Relaxed point defects in Li2ZnSnTe4 (I-4)

Each is one defect in a periodic cell, named by the atoms that it adds and removes. Nearby atoms may have rearranged, and its site needn't be the most stable one. Unless it was free, the lattice is the bulk crystal's, which may come from another functional.

One interstitial H atom (HLi8Sn4Te16Zn4), relaxed in r2SCAN+rVV10 with the lattice free:
33
Lattice="6.3965 6.3407 0 6.3958 -6.3401 -0.0001 -0.001 -19.0211 -12.2521" pbc="T T T"
Li 6.397 -19.015 -12.201
Sn 9.595 -15.844 -12.219
Te 1.567 -17.479 -10.745
Te 4.831 -14.21 -10.745
Te 4.734 -20.525 -10.599
Te 8.06 -17.504 -10.599
Li 6.404 -15.819 -9.221
Zn 3.291 -12.736 -9.222
Zn 9.504 -12.612 -9.222
Li 6.391 -9.53 -9.221
Te 11 -10.959 -7.784
H 9.596 -9.504 -7.814
Te 8.191 -8.049 -7.784
Te 8.044 -14.225 -7.73
Te 4.75 -11.123 -7.73
Sn 6.398 -6.334 -6.183
Sn 6.397 -12.674 -6.143
Li 3.199 -9.504 -6.091
Li 9.596 -9.504 -5.885
Te 7.93 -11.087 -4.48
Te 4.839 -7.972 -4.513
Te 11.261 -7.921 -4.48
Te 7.957 -4.696 -4.513
Li 3.212 -6.36 -3.062
Li 9.583 -6.308 -3.062
Zn 6.365 -9.518 -3.043
Zn 6.43 -3.15 -3.042
Te 4.817 -4.685 -1.621
Te 1.583 -1.643 -1.621
Te 7.953 -1.58 -1.575
Te 4.843 1.593 -1.575
Li 6.398 -6.334 -0.128
Sn 9.596 -3.164 -0.02
